Relaxed surfaces of Li18Cd11SbHSn9S39 (P1)

Miller indices refer to the conventional cell with roughly a = 10.6 Å, b = 12.6 Å, c = 14.8 Å, alpha = 102.0°, beta = 108.5°, gamma = 82.8°. A slab's termination, or an adsorbate's site, needn't be the most stable one. Unless it was free, the lattice is the bulk crystal's, which may come from another functional.

A (-111) slab (22 Cd, 2 H, 36 Li, 78 S, 2 Sb and 18 Sn atoms), relaxed in r2SCAN with the first 79 atoms held:
158
Lattice="15.2345 0 0 -2.7034 17.2161 0 0 0 26.1387" pbc="T T F"
S 2.24 1.664 10.544
Cd 7.034 13.966 10.626
Cd 0.128 0.213 10.685
Sn 7.616 0.177 10.704
S 7.762 4.913 10.653
Sn 3.545 7.086 10.736
Cd 11.233 7.053 10.691
S 13.345 8.428 10.678
Cd 1.487 10.593 10.672
S 3.692 11.822 10.728
S 1.414 15.259 10.721
S 9.198 15.334 10.657
S 9.659 1.459 10.813
Cd 5.517 3.593 10.769
Sn 13.255 3.639 10.761
Sn 9.134 10.59 10.755
Sn -0.568 13.952 10.774
S 0.035 4.932 10.871
S 5.486 8.502 10.879
S 11.151 11.796 10.852
Li 3.774 0.163 11.801
Li 11.47 0.196 11.838
S 7.275 11.702 11.848
Li 3.148 13.961 11.775
Li 10.865 13.979 11.77
S 5.932 1.389 11.925
S 13.525 1.536 11.894
Li 1.785 3.648 11.925
Li 9.43 3.606 11.904
S 11.52 4.839 11.925
Li -0.326 7.067 11.941
Cd 7.283 7.096 11.937
S 1.808 8.3 11.903
S 9.445 8.463 11.938
Li 12.912 10.524 11.856
S -2.284 15.221 11.924
S 5.237 15.318 11.869
S 3.829 5.042 11.969
S -0.282 11.882 11.988
Li 6.641 1.915 14.225
Li 14.285 1.956 14.214
S 1.112 3.18 14.195
S 8.66 3.28 14.18
Li 12.235 5.362 14.237
S -0.959 6.664 14.223
S 12.277 10.01 14.189
Li 0.52 12.267 14.234
Cd 8.054 12.261 14.195
S 2.597 13.57 14.188
S 10.202 13.648 14.17
Li -1.59 15.688 14.209
Li 5.957 15.789 14.151
S 8.104 16.957 14.185
S 0.403 17.075 14.164
Li 4.491 5.319 14.327
S 6.61 6.543 14.289
Cd 2.859 8.599 14.262
Li 10.114 8.831 14.286
H 4.503 9.208 14.332
Sb 4.291 12.119 15.143
S 10.411 6.623 15.213
S 0.85 10.038 15.224
Sn 2.793 1.958 15.322
S 4.89 3.152 15.268
Sn -1.233 8.733 15.315
S 6.238 13.686 15.298
Sn 9.827 15.753 15.327
S 11.871 16.982 15.264
Cd 10.428 1.966 15.448
Sn 8.372 5.343 15.414
Li 6.099 8.665 15.373
S 8.307 10.056 15.418
Cd 11.982 12.191 15.434
S -1.147 13.603 15.423
Cd 2.149 15.744 15.438
S 4.348 17.06 15.423
S 12.611 3.257 15.451
Li 0.632 5.241 15.473
S 2.753 6.428 15.575
H -1.786 15.197 5.269
Cd 12.846 14.869 6.82
S 8.822 3.356 7.144
S -0.945 6.75 7.146
S 4.607 10.162 7.134
S 2.653 13.436 7.124
S 8.121 16.939 7.135
S 1.22 3.192 7.185
S 6.723 6.651 7.174
S 12.274 10.08 7.178
S 10.351 13.696 7.203
Li 14.428 1.956 7.501
Li 4.686 5.508 7.494
Li 12.371 5.462 7.532
Li 2.645 8.903 7.53
Li 0.612 12.298 7.527
Li 8.338 12.367 7.543
Li 6.113 15.67 7.489
Li 10.31 8.921 7.564
Cd 6.83 2.076 7.759
Sb 2.761 1.662 8.183
S 4.735 3.26 8.302
S 10.451 6.639 8.285
Sn -1.346 8.824 8.331
S 0.76 10.041 8.304
S 6.326 13.456 8.257
S 11.892 16.933 8.272
S 12.648 3.259 8.443
Sn 8.379 5.442 8.354
Sn 4.202 12.182 8.394
Sn 9.781 15.694 8.352
S 4.22 16.916 8.419
Cd 10.532 1.833 8.463
Cd 0.686 5.369 8.465
S 2.907 6.698 8.455
Cd 6.254 8.852 8.47
S 8.479 10.143 8.482
Li 11.865 12.059 8.541
S -1.268 13.345 8.562
Li 2.339 15.208 8.575
S 3.647 11.986 17.499
S 2.211 1.558 17.633
S 13.323 8.439 17.601
S 9.152 15.284 17.62
Cd 0.082 0.172 17.688
Cd 5.607 3.679 17.697
S 7.827 4.933 17.669
Cd 11.125 6.97 17.666
S 5.548 8.367 17.66
Cd 1.493 10.483 17.687
Sn 9.016 10.477 17.706
Sn 7.601 0.224 17.753
S 9.537 1.707 17.843
Sn 13.221 3.785 17.764
S 0.076 4.911 17.775
Sn 3.544 7.054 17.782
S 11.072 11.805 17.766
Cd 6.871 13.902 17.766
Sn -0.592 13.952 17.756
S 1.442 15.268 17.835
Cd 11.561 0.467 18.372
Li 1.977 3.789 18.51
Li -0.104 7.135 18.507
Li 7.417 7.155 18.45
Li 5.363 10.555 18.45
Li 13.002 10.608 18.513
Li 3.379 14.124 18.513
Li 3.96 0.284 18.575
Li 10.979 14.011 18.587
S 5.954 1.456 18.941
S 9.414 8.454 18.88
S 7.399 11.759 18.94
S -0.246 11.893 18.911
S -2.256 15.212 18.94
S 13.626 1.632 18.964
S 11.529 4.876 18.964
S 3.926 5.04 19.029
S 1.905 8.363 18.971
S 5.317 15.43 19.006

A (010) slab (11 Cd, 1 H, 18 Li, 39 S, 1 Sb and 9 Sn atoms), relaxed in r2SCAN with the first 36 atoms held:
79
Lattice="10.6193 0 0 4.6878 14.0323 0 0 0 28.5526" pbc="T T F"
S 3.984 1.803 11.583
S 11.29 8.628 11.699
Sn 5.303 7.484 12.007
Cd 8.201 0.472 12.063
S 12.119 4.783 12.365
S 9.255 11.895 12.404
Li 3.859 4.052 12.5
Sn 11.456 10.912 12.468
S 7.576 8.107 12.689
S 10.617 1.144 12.83
Li 4.56 0.16 13.249
Li 12.176 7.023 13.281
S 5.315 11.449 13.406
S 8.291 4.175 13.599
Li 10.609 3.457 13.681
Cd 7.618 10.471 13.663
S 3.861 7.588 13.927
S 6.735 0.646 14.13
Sn 5.382 13.585 14.514
Cd 8.367 6.5 14.57
Cd 3.845 9.952 14.847
S 12.094 10.868 14.803
Sn 6.726 2.919 14.941
S 4.542 3.821 14.863
S 2.936 0.192 15.102
S 10.721 7.183 15.278
Li 4.544 6.059 15.721
Li 12.221 13.114 15.743
S 11.43 3.412 15.952
Li 3.014 2.443 16.126
S 8.376 10.272 16.119
Li 10.691 9.44 16.171
S 14.506 13.635 16.375
S 6.762 6.682 16.543
Sn 11.409 5.591 16.95
Cd 8.432 12.733 16.976
S 5.051 3.5 7.903
Cd 2.699 3.593 8.178
S 9.736 13.62 8.509
S 12.654 6.147 8.647
Li 8.907 3.446 8.754
S 11.265 2.683 9.119
Li 4.644 5.983 9.103
Li 11.888 13.31 9.331
Sn 5.275 1.694 9.545
S 8.982 5.603 9.823
S 4.863 8.673 9.944
S 7.651 1.909 10.042
Cd 13.12 8.232 10.148
H 6.592 13.325 10.104
Sn 11.217 4.933 10.226
Li 8.399 12.758 10.273
Cd 1.639 0.816 10.925
Li 9.132 7.697 10.974
S 12.958 12.114 11.059
S 5.377 5.26 11.172
Li 7.528 4.287 11.364
S 7.525 2.818 17.212
S 4.57 9.899 17.269
Sn 6.745 8.942 17.355
Cd 10.009 1.965 17.492
S 2.987 6.199 17.523
S 10.796 13.1 17.707
Li 7.778 5.057 18.001
Li 3.001 8.36 18.34
Li 4.453 12.187 18.3
Li 5.887 1.361 18.374
S 3.682 2.129 18.387
S 11.548 9.46 18.386
S 6.714 12.787 18.842
S 9.929 5.573 18.853
Cd 9.764 8 19.179
Sn 11.6 11.654 19.562
S 7.42 8.813 19.66
S 10.736 1.848 19.825
Sb 2.347 1.069 20.037
Cd 8.069 11.271 20.173
S 13.72 12.258 20.173
S 10.105 11.436 21.411

A (011) slab (22 Cd, 2 H, 36 Li, 78 S, 2 Sb and 18 Sn atoms), relaxed in r2SCAN with the first 110 atoms held:
158
Lattice="10.6193 0 0 -4.3577 20.3523 0 0 0 34.6467" pbc="T T F"
Sn 6.726 13.818 11.473
Sn 0.79 17.161 11.468
S 2.999 18.094 11.642
S 1.291 1.04 11.701
Li 4.56 10.596 11.783
S 0.811 14.82 11.983
S 6.735 11.514 12.193
Cd 3.756 0.417 12.357
Cd 8.148 3.879 12.396
S 4.568 8.253 12.491
S -0.111 4.919 12.555
Li 3.014 14.151 12.705
Li -3.021 17.532 12.759
S 8.126 1.396 13.021
S -0.703 18.31 12.962
Sn 6.769 7.506 13.133
Sn 0.695 10.872 13.158
S 2.936 11.737 13.243
S -3.172 15.178 13.337
Li 4.45 4.196 13.513
S 0.627 8.5 13.559
Li 10.382 0.822 13.682
S 6.602 5.219 13.894
Cd -0.795 14.498 13.915
Cd 3.778 17.842 14.075
S 6.133 18.806 14.226
S 4.465 1.863 14.307
Cd 2.931 7.874 14.353
Li 7.533 11.237 14.422
S -0.801 12.033 14.614
Sn 0.615 4.492 14.829
S 3.569 15.378 14.762
Sn 6.701 1.193 14.959
S 2.889 5.4 14.999
S 7.406 8.877 15.024
Li 5.962 14.968 15.304
Li 0.031 18.188 15.291
S 0.684 2.209 15.39
Cd -0.843 8.172 15.611
Cd 3.744 11.675 15.637
S 2.251 19.188 15.653
S 6.09 12.562 15.916
S -0.034 15.827 15.951
Li 2.851 1.533 16.149
Li 7.488 4.89 16.124
S -0.827 5.731 16.299
S 3.689 9.193 16.434
Sn -3.752 18.596 16.526
S -1.505 19.481 16.637
S 7.431 2.55 16.741
Sb 2.191 15.327 16.78
Li -0.186 11.928 16.945
Li 6.003 8.56 16.976
S 2.036 12.85 17.115
S 6.76 16.304 17.137
Li 9.791 2.048 17.288
Cd 3.679 5.249 17.467
S 6.033 6.221 17.622
S -0.083 9.587 17.639
Li -1.654 15.655 17.854
S 5.558 20.052 17.91
Cd 3.333 18.835 18.048
S 3.604 2.808 18.092
Sn 2.115 8.868 18.25
Sn 6.729 12.354 18.228
S -1.657 13.222 18.396
Li 5.921 2.284 18.59
Li -0.144 5.59 18.653
H 3.625 17.218 18.663
S 6.767 10 18.763
S 2.075 6.582 18.933
Li 5.281 16.185 19.009
Cd -0.844 19.278 19.095
S -0.146 3.286 19.315
S 1.572 20.277 19.303
Li -1.659 9.278 19.531
Cd 2.943 12.659 19.499
S 5.27 13.652 19.639
S -0.745 16.85 19.782
Sn 2.038 2.613 19.92
Sn 6.721 5.956 19.915
S 8.931 6.889 20.089
S 2.865 10.187 20.149
Li 6.134 19.743 20.23
S 6.742 3.615 20.43
S 2.047 0.309 20.64
Cd 5.329 9.565 20.804
Cd -0.897 13.026 20.843
S 6.141 17.4 20.938
S 1.463 14.067 21.002
Li 8.945 2.946 21.152
Li 2.911 6.328 21.207
S 5.228 7.105 21.41
S -0.919 10.543 21.468
Sn -2.277 16.654 21.581
Sn 2.268 20.02 21.605
S 8.868 0.532 21.69
S 2.76 3.973 21.784
Li 6.023 13.344 21.96
S 2.201 17.648 22.006
Li 1.336 9.969 22.13
S -2.443 14.367 22.342
Cd 5.136 3.293 22.362
Cd -0.91 6.637 22.522
S 1.445 7.601 22.673
S 6.039 11.01 22.754
Cd 4.505 17.021 22.8
Li 2.846 0.032 22.87
S 5.131 0.828 23.061
S 9.501 4.173 23.21
S 4.65 3.114 7.491
Cd 2.373 2.351 7.868
S -2.342 20.212 7.905
S 0.44 3.58 8.636
Li 8.893 2.686 8.788
Li -0.194 19.702 8.79
S 8.914 0.343 9.15
S 0.165 17.339 9.159
S -2.427 14.014 9.565
Cd -2.113 16.465 9.556
Sn 5.227 3.125 9.824
Sn -3.87 20.141 9.755
S 7.402 4.089 9.982
S 5.247 0.737 10.363
Li -0.298 13.422 10.409
Li 4.558 16.677 10.48
S 6.673 17.808 10.502
S 0.102 11.116 10.849
S 4.523 14.356 10.864
Li 7.462 0.137 11.045
Cd 1.358 3.553 10.954
S 3.73 4.354 11.224
Cd -2.095 10.044 11.221
S 8.199 7.646 11.253
Sn 2.325 13.713 23.266
Sn 8.281 10.441 23.399
S -1.754 17.975 23.543
S 4.532 14.615 23.565
Cd 0.474 16.941 23.619
Li 1.28 4.289 23.697
Li 5.909 7.031 23.669
S 2.325 11.38 23.878
S 8.102 8.029 24.016
S 5.954 4.684 24.418
Li 4.431 10.402 24.42
Li -1.312 13.842 24.384
S 0.842 14.82 24.825
Sn 2.169 7.564 24.96
Sb 8.183 4.242 25.219
S 4.453 8.118 25.292
S -1.705 11.658 25.291
Li 0.567 11.003 25.434
S 1.954 5.317 25.852
Li 4.358 5.702 25.862
Cd -1.519 7.462 26.165
S 0.763 8.794 26.462
Li 0.719 6.589 27.503
H -1.322 6.647 27.697
